Relaxed structures from a DFT study of an ordered monolayer of the thiol C7H8S (R-SH → RS* + ½ H2, R = benzyl) on bare Ru(0001)

They can include metastable forms, forms that only their symmetry keeps from distorting, and reference structures, such as a clean host or a free molecule. Many lattices were held, and may come from another functional. Learned potentials proposed many of the starting structures, and made any amorphous part.

A slab (14 C, 14 H, 28 Ru and 2 S atoms), relaxed in rev-vdW-DF2 with the first 14 atoms held:
58
Lattice="-9.4395 2.3357 0 0 -4.6713 0 0 0 30" pbc="T T F"
Ru -5.394 -3.114 1
Ru -2.697 -3.114 1
Ru 0 -3.114 1
Ru -6.742 -0.779 1
Ru -4.045 -0.779 1
Ru -1.349 -0.779 1
Ru -8.091 1.557 1
Ru -1.349 -3.893 3.126
Ru -8.091 -1.557 3.126
Ru -5.394 -1.557 3.126
Ru -2.697 -1.557 3.126
Ru 0 -1.557 3.126
Ru -6.742 0.779 3.126
Ru -4.045 0.779 3.126
Ru -5.392 -3.12 5.243
Ru -2.694 -3.128 5.272
Ru -0.003 -3.113 5.272
Ru -6.755 -0.775 5.28
Ru -4.045 -0.776 5.279
Ru -1.342 -0.782 5.262
Ru -8.097 1.566 5.261
Ru -8.11 -1.558 7.333
Ru -2.683 -1.522 7.303
Ru -1.364 -3.88 7.382
Ru -5.401 -1.551 7.353
Ru 0 -1.557 7.38
Ru -6.771 0.76 7.354
Ru -4.026 0.753 7.364
S -5.399 -3.169 9.053
S -0.694 -2.72 9.326
H -2.295 -0.948 9.912
H -2.983 -2.591 10.17
C -2.112 -1.948 10.348
H -7.821 -2.226 10.427
H -6.15 0.133 10.826
C -5.521 1.034 10.87
H -4.507 0.746 11.182
C -7.313 -1.936 11.356
H -0.478 -0.151 11.528
C -6.108 -2.556 11.714
C -1.743 -1.872 11.791
H -8.779 -0.444 11.861
C -7.855 -0.938 12.165
C -0.874 -0.872 12.248
H -2.848 -3.634 12.372
C -2.227 -2.804 12.717
C -5.479 -2.165 12.905
H -4.554 -2.649 13.212
C -7.218 -0.55 13.344
C -0.516 -0.795 13.592
C -6.026 -1.172 13.716
H -9.268 -2.349 13.921
H -7.644 0.246 13.957
C -1.908 -2.705 14.071
C -1.051 -1.698 14.513
H -5.514 -0.881 14.638
H -2.308 -3.438 14.777
H -0.786 -1.627 15.571

A slab (14 C, 14 H, 28 Ru and 2 S atoms), relaxed in rev-vdW-DF2 with the first 14 atoms held:
58
Lattice="-9.4395 2.3357 0 0 -4.6713 0 0 0 30" pbc="T T F"
Ru -5.394 -3.114 1
Ru -2.697 -3.114 1
Ru 0 -3.114 1
Ru -6.742 -0.779 1
Ru -4.045 -0.779 1
Ru -1.349 -0.779 1
Ru -8.091 1.557 1
Ru -1.349 -3.893 3.126
Ru -8.091 -1.557 3.126
Ru -5.394 -1.557 3.126
Ru -2.697 -1.557 3.126
Ru 0 -1.557 3.126
Ru -6.742 0.779 3.126
Ru -4.045 0.779 3.126
Ru -6.747 -0.779 5.246
Ru -5.389 -3.123 5.268
Ru -2.699 -3.125 5.27
Ru -0.005 -3.121 5.271
Ru -4.047 -0.78 5.282
Ru -1.345 -0.782 5.261
Ru -8.093 1.562 5.26
Ru -2.723 -1.55 7.317
Ru -6.742 0.748 7.337
Ru -4.028 0.787 7.327
Ru -1.375 -3.868 7.391
Ru -8.102 -1.589 7.36
Ru -5.353 -1.595 7.384
Ru -0.034 -1.559 7.353
S -6.743 -0.789 9.079
S -0.77 -2.617 9.323
H -2.985 -1.465 9.586
C -2.082 -1.607 10.227
H -1.611 -0.624 10.379
H -3.675 0.885 10.593
H -7.563 0.816 10.663
C -6.839 0 10.806
H -5.831 0.422 10.914
C -3.315 -3.37 11.543
C -2.467 -2.253 11.516
C -7.219 -0.915 11.915
H -5.31 -1.927 12.029
H -9.206 -0.11 12.066
C -6.306 -1.825 12.468
C -8.496 -0.823 12.483
C -2.009 -1.722 12.729
H -1.353 -0.849 12.711
H -4.364 -0.124 12.78
C -3.699 0.74 12.76
C -6.659 -2.607 13.569
C -8.848 -1.597 13.587
C -2.4 -2.277 13.947
H -0.401 -3.819 14.027
C -3.249 -3.384 13.965
H -5.941 1.36 13.987
C -7.93 -2.492 14.136
H -2.044 -1.838 14.883
H -3.558 0.843 14.916
H -8.202 1.565 14.998

A slab (14 C, 14 H, 28 Ru and 2 S atoms), relaxed in rev-vdW-DF2 with the first 14 atoms held:
58
Lattice="-5.394 -4.6713 0 1.3485 -7.007 0 0 0 30" pbc="T T F"
Ru -4.045 -10.121 1
Ru -2.697 -7.786 1
Ru 0 -7.786 1
Ru -4.045 -5.45 1
Ru -1.348 -5.45 1
Ru -2.697 -3.114 1
Ru 0 -3.114 1
Ru -4.045 -8.564 3.126
Ru -1.348 -8.564 3.126
Ru -2.697 -6.228 3.126
Ru 0 -6.228 3.126
Ru -4.045 -3.893 3.126
Ru -1.348 -3.893 3.126
Ru 0 -1.557 3.126
Ru -4.05 -10.112 5.261
Ru -2.706 -7.796 5.261
Ru 0.005 -7.78 5.251
Ru -1.339 -5.461 5.279
Ru -4.048 -5.45 5.275
Ru -2.694 -3.111 5.262
Ru 0.015 -3.115 5.277
Ru -4.032 -8.579 7.343
Ru -1.379 -8.552 7.343
Ru -4 -3.87 7.341
Ru -2.745 -6.236 7.367
Ru 0.031 -6.199 7.367
Ru -1.335 -3.892 7.352
Ru 0.012 -1.594 7.369
S -0.049 -7.796 9.073
S -2.683 -4.708 9.176
H -4.803 -4.698 10.268
H -2.598 -10.174 10.589
C -3.855 -4.261 10.606
H -1.762 -7.967 10.706
C -0.673 -8.093 10.833
H -0.45 -5.369 10.769
H -1.79 -2.147 11.018
H -3.751 -6.859 11.341
C -0.128 -5.799 11.723
C -0.132 -7.191 11.893
C -3.416 -4.805 11.917
C -3.435 -6.189 12.15
H 0.269 -3.883 12.618
C 0.282 -4.966 12.762
H -3.061 -2.869 12.799
C -3.037 -3.95 12.959
C 0.299 -7.728 13.116
H -1.029 -1.806 13.252
C -3.059 -6.701 13.39
H -3.057 -7.781 13.556
C 0.677 -5.508 13.988
C 0.683 -6.891 14.164
C -2.676 -4.46 14.205
C -2.682 -5.838 14.423
H -4.412 -9.52 14.806
H -2.388 -3.778 15.01
H -0.338 -0.317 15.112
H -2.381 -6.243 15.391

A slab (14 C, 14 H, 32 Ru and 2 S atoms), relaxed in rev-vdW-DF2 with the first 16 atoms held:
62
Lattice="0 9.3427 0 -5.394 0 0 0 0 30" pbc="T T F"
Ru -2.697 1.557 1
Ru 0 1.557 1
Ru -4.045 3.893 1
Ru -1.349 3.893 1
Ru -2.697 6.228 1
Ru 0 6.228 1
Ru -4.045 8.564 1
Ru -1.349 8.564 1
Ru -4.045 0.779 3.126
Ru -1.349 0.779 3.126
Ru -2.697 3.114 3.126
Ru 0 3.114 3.126
Ru -4.045 5.45 3.126
Ru -1.349 5.45 3.126
Ru -2.697 7.786 3.126
Ru 0 7.786 3.126
Ru -1.345 3.892 5.24
Ru -1.346 8.563 5.24
Ru -5.391 1.557 5.263
Ru -2.702 1.563 5.265
Ru -4.042 3.89 5.279
Ru -5.391 6.23 5.264
Ru -2.701 6.234 5.266
Ru -4.041 8.562 5.28
Ru -4.049 0.816 7.318
Ru -1.35 0.781 7.341
Ru -4.048 5.486 7.317
Ru -1.349 5.453 7.342
Ru -5.367 3.092 7.369
Ru -2.72 3.09 7.369
Ru -5.367 7.766 7.369
Ru -2.719 7.76 7.37
S -1.311 3.919 9.071
S -1.311 8.592 9.072
H -4.034 3.218 10.022
H -4.034 7.894 10.019
H -0.507 0.568 10.885
C -0.991 4.252 10.908
H -0.504 5.241 10.88
C -0.991 8.921 10.91
C -4.336 2.812 10.993
C -4.334 7.485 10.989
H -2.601 1.575 11.136
H -2.597 6.251 11.126
H -1.985 4.327 11.369
H -1.986 8.992 11.371
C -3.53 1.871 11.625
C -0.146 3.223 11.575
C -3.525 6.543 11.616
C -0.144 7.891 11.574
C -0.518 2.684 12.816
C -0.513 7.348 12.814
C -3.901 1.335 12.861
C -3.894 6.002 12.851
H -1.455 3 13.283
H -3.26 5.259 13.343
H -1.45 7.661 13.282
H -3.269 0.592 13.356
C -5.094 1.751 13.459
C -5.087 6.414 13.452
H -0.001 1.338 14.425
H -5.386 5.997 14.416

A slab (14 C, 14 H, 32 Ru and 2 S atoms), relaxed in rev-vdW-DF2 with the first 16 atoms held:
62
Lattice="-6.7425 -2.3357 0 1.3485 -7.007 0 0 0 30" pbc="T T F"
Ru -5.394 -7.786 1
Ru -2.697 -7.786 1
Ru -4.045 -5.45 1
Ru -1.349 -5.45 1
Ru -5.394 -3.114 1
Ru -2.697 -3.114 1
Ru 0 -3.114 1
Ru -1.349 -0.779 1
Ru -4.045 -8.564 3.126
Ru -5.394 -6.228 3.126
Ru -2.697 -6.228 3.126
Ru 0 -6.228 3.126
Ru -4.046 -3.893 3.126
Ru -1.349 -3.893 3.126
Ru -2.697 -1.557 3.126
Ru 0 -1.557 3.126
Ru -2.698 -7.785 5.243
Ru -0.005 -3.115 5.246
Ru -5.392 -7.79 5.262
Ru -4.037 -5.451 5.258
Ru -1.351 -5.447 5.275
Ru -5.399 -3.116 5.281
Ru -2.703 -3.114 5.267
Ru -1.345 -0.785 5.277
Ru -5.403 -6.221 7.329
Ru 0.031 -6.24 7.32
Ru -4.019 -3.909 7.321
Ru -4.091 -8.579 7.38
Ru -2.71 -6.187 7.373
Ru -1.381 -3.909 7.385
Ru -2.691 -1.562 7.356
Ru -0.005 -1.528 7.379
S -2.713 -7.788 9.048
S 0.014 -3.237 9.116
H -3.94 -5.124 10.043
H -1.464 -1.248 10.239
H -5.767 -7.348 10.389
C 0.487 -4.094 10.753
C -2.778 -8.072 10.894
H -4.213 -2.161 10.947
C -4.217 -4.971 11.094
H -3.716 -7.619 11.244
C -1.636 -0.756 11.2
H -0.453 -4.368 11.254
H -2.522 -3.702 11.483
C -5.378 -5.575 11.61
H -6.28 -2.835 11.587
C -1.598 -7.557 11.654
C -3.415 -4.172 11.907
C -0.549 -0.321 11.957
C -1.798 -6.905 12.88
C -5.703 -5.363 12.958
H -2.816 -6.734 13.241
C 0.596 -6.684 13.181
C -3.749 -3.961 13.248
H 0.134 -3.485 13.368
C -0.707 -6.475 13.64
H -5.292 -8.684 13.774
C -4.891 -4.57 13.774
H -3.122 -3.323 13.877
H -0.88 -5.972 14.595
H -5.166 -4.412 14.82

A slab (14 C, 14 H, 32 Ru and 2 S atoms), relaxed in rev-vdW-DF2 with the first 16 atoms held:
62
Lattice="-2.697 9.3427 0 -5.394 0 0 0 0 30" pbc="T T F"
Ru -5.394 1.557 1
Ru -2.697 1.557 1
Ru -4.045 3.893 1
Ru -1.349 3.893 1
Ru -5.394 6.228 1
Ru -2.697 6.228 1
Ru -6.742 8.564 1
Ru -4.045 8.564 1
Ru -4.045 0.779 3.126
Ru -1.349 0.779 3.126
Ru -5.394 3.114 3.126
Ru -2.697 3.114 3.126
Ru -6.742 5.45 3.126
Ru -4.045 5.45 3.126
Ru -5.394 7.786 3.126
Ru -2.697 7.786 3.126
Ru -4.044 3.893 5.25
Ru -5.399 1.56 5.286
Ru -2.693 1.556 5.276
Ru -1.349 3.886 5.276
Ru -5.386 6.235 5.281
Ru -2.708 6.233 5.281
Ru -6.742 8.556 5.256
Ru -4.045 8.567 5.254
Ru -1.354 0.821 7.322
Ru -6.745 5.453 7.304
Ru -2.711 7.786 7.347
Ru -4.046 0.779 7.358
Ru -5.43 3.088 7.383
Ru -2.67 3.093 7.368
Ru -4.041 5.491 7.378
Ru -5.367 7.775 7.363
S -4.032 3.877 9.059
S -6.743 8.412 9.122
H -4.042 8.74 10.192
H -2.163 6.554 10.368
C -7.074 7.473 10.741
H -3.537 2.285 10.752
C -3.499 3.382 10.816
H -2.455 3.723 10.869
H -6.091 7.229 11.171
C -3.753 8.823 11.246
C -2.548 8.247 11.68
H -2.828 0.572 11.799
H -5.777 2.309 11.819
C -4.365 3.944 11.88
C -1.885 0.144 12.149
H -3.126 5.684 12.207
C -5.52 3.262 12.291
C -4.036 5.159 12.502
C -7.584 8.373 13.032
C -6.323 3.781 13.307
H -6.648 7.929 13.378
C -1.528 0.251 13.496
C -4.839 5.679 13.515
H -1.824 3.241 13.624
C -5.987 4.992 13.92
C -3.021 9.041 13.934
H -4.557 6.62 13.994
H -2.188 0.767 14.199
H -6.619 5.393 14.716
H -2.727 9.126 14.983

A slab (7 C, 7 H, 20 Ru and 1 S atoms), relaxed in rev-vdW-DF2 with the first 10 atoms held:
35
Lattice="-6.7425 -2.3357 0 0 -4.6713 0 0 0 30" pbc="T T F"
Ru -4.045 -5.45 1
Ru -5.394 -3.114 1
Ru -2.697 -3.114 1
Ru 0 -3.114 1
Ru -1.349 -0.779 1
Ru -5.394 -6.228 3.126
Ru -4.045 -3.893 3.126
Ru -1.349 -3.893 3.126
Ru -2.697 -1.557 3.126
Ru 0 -1.557 3.126
Ru -2.694 -3.121 5.242
Ru -4.041 -5.455 5.28
Ru -5.395 -3.122 5.259
Ru -0.001 -3.121 5.268
Ru -1.348 -0.78 5.286
Ru -5.439 -6.218 7.329
Ru -6.684 -3.889 7.329
Ru -4.087 -3.922 7.368
Ru -1.295 -3.933 7.391
Ru -2.696 -1.561 7.36
S -2.708 -3.167 9.057
H -5.601 -2.629 10.035
H -3.741 -4.569 10.678
C -3.186 -3.633 10.836
C -5.231 -2.167 10.959
H -0.173 -3.176 11.122
H -2.245 -3.842 11.364
C -3.994 -2.569 11.494
C -5.985 -5.847 11.587
C -3.54 -1.96 12.673
C -5.538 -5.269 12.779
H -2.575 -2.261 13.094
C -4.315 -5.667 13.322
H -6.126 -4.487 13.267
H -3.952 -5.211 14.246

A slab (7 C, 7 H, 20 Ru and 1 S atoms), relaxed in rev-vdW-DF2 with the first 10 atoms held:
35
Lattice="-6.7425 -2.3357 0 0 -4.6713 0 0 0 30" pbc="T T F"
Ru -4.045 -5.45 1
Ru -5.394 -3.114 1
Ru -2.697 -3.114 1
Ru 0 -3.114 1
Ru -1.349 -0.779 1
Ru -5.394 -6.228 3.126
Ru -4.045 -3.893 3.126
Ru -1.349 -3.893 3.126
Ru -2.697 -1.557 3.126
Ru 0 -1.557 3.126
Ru -2.695 -3.121 5.24
Ru -4.044 -5.454 5.274
Ru -5.389 -3.124 5.272
Ru -0.005 -3.121 5.276
Ru -1.348 -0.776 5.277
Ru -5.432 -6.224 7.328
Ru -6.701 -3.892 7.332
Ru -2.696 -1.58 7.334
Ru -4.094 -3.931 7.39
Ru -1.299 -3.929 7.391
S -2.73 -3.092 9.065
H -5.516 -6.416 10.231
H -2.983 -1.379 10.722
C -2.976 -2.469 10.864
C -5.474 -2.504 11.021
H -0.868 -4.931 11.228
H -2.07 -2.786 11.396
C -4.23 -2.986 11.462
C -6.653 -2.973 11.596
C -4.195 -3.952 12.481
C -6.607 -3.914 12.63
H -3.229 -4.334 12.829
C -5.375 -4.407 13.069
H -0.787 -1.928 13.101
H -5.336 -5.152 13.867

A slab (7 C, 7 H, 20 Ru and 1 S atoms), relaxed in rev-vdW-DF2 with the first 10 atoms held:
35
Lattice="-6.7425 -2.3357 0 0 -4.6713 0 0 0 30" pbc="T T F"
Ru -4.045 -5.45 1
Ru -5.394 -3.114 1
Ru -2.697 -3.114 1
Ru 0 -3.114 1
Ru -1.349 -0.779 1
Ru -5.394 -6.228 3.126
Ru -4.045 -3.893 3.126
Ru -1.349 -3.893 3.126
Ru -2.697 -1.557 3.126
Ru 0 -1.557 3.126
Ru -4.045 -5.457 5.239
Ru -6.737 -5.455 5.273
Ru -5.394 -3.116 5.277
Ru -2.696 -3.113 5.277
Ru -1.349 -0.786 5.27
Ru -4.044 -3.909 7.338
Ru -1.303 -3.889 7.332
Ru -0.042 -1.552 7.331
Ru -5.442 -6.265 7.391
Ru -2.648 -1.59 7.382
S -4.05 -5.446 9.046
H -2.371 -3.209 9.995
C -4.11 -5.124 10.9
C -2.01 -3.731 10.89
H -4.854 -4.313 10.97
H -0.211 -2.572 10.969
H -4.518 -6.04 11.352
C -0.784 -3.373 11.442
C -2.783 -4.747 11.47
C -2.302 -5.397 12.616
C -0.32 -4.01 12.596
H -6.114 -6.047 13.05
H -2.886 -1.535 13.065
C -1.084 -5.021 13.184
H -0.725 -0.86 14.081
